Relaxed structures from a DFT study of gaseous FCO; name: fluoroformyl radical

They can include metastable forms and fragments. An ion may have rearranged or come apart. Learned potentials proposed many of the starting structures.

The neutral form of COF (1 C, 1 F and 1 O atoms, doublet), relaxed in ωB97X-D3(BJ):
3
pbc="F F F"
C -0.309 -0.118 -0.165
O -0.605 0.5 0.778
F 0.914 -0.381 -0.613

The cation of COF (1 C, 1 F and 1 O atoms, charge +1, singlet), relaxed in ωB97X-D3(BJ):
3
pbc="F F F"
C -0.02 0.011 0.019
O -0.765 0.44 0.727
F 0.785 -0.451 -0.745

The anion of COF (1 C, 1 F and 1 O atoms, charge -1, singlet), relaxed in ωB97X-D3(BJ):
3
pbc="F F F"
C -0.451 -0.352 -0.282
O -0.898 0.159 0.657
F 1.348 0.193 -0.375
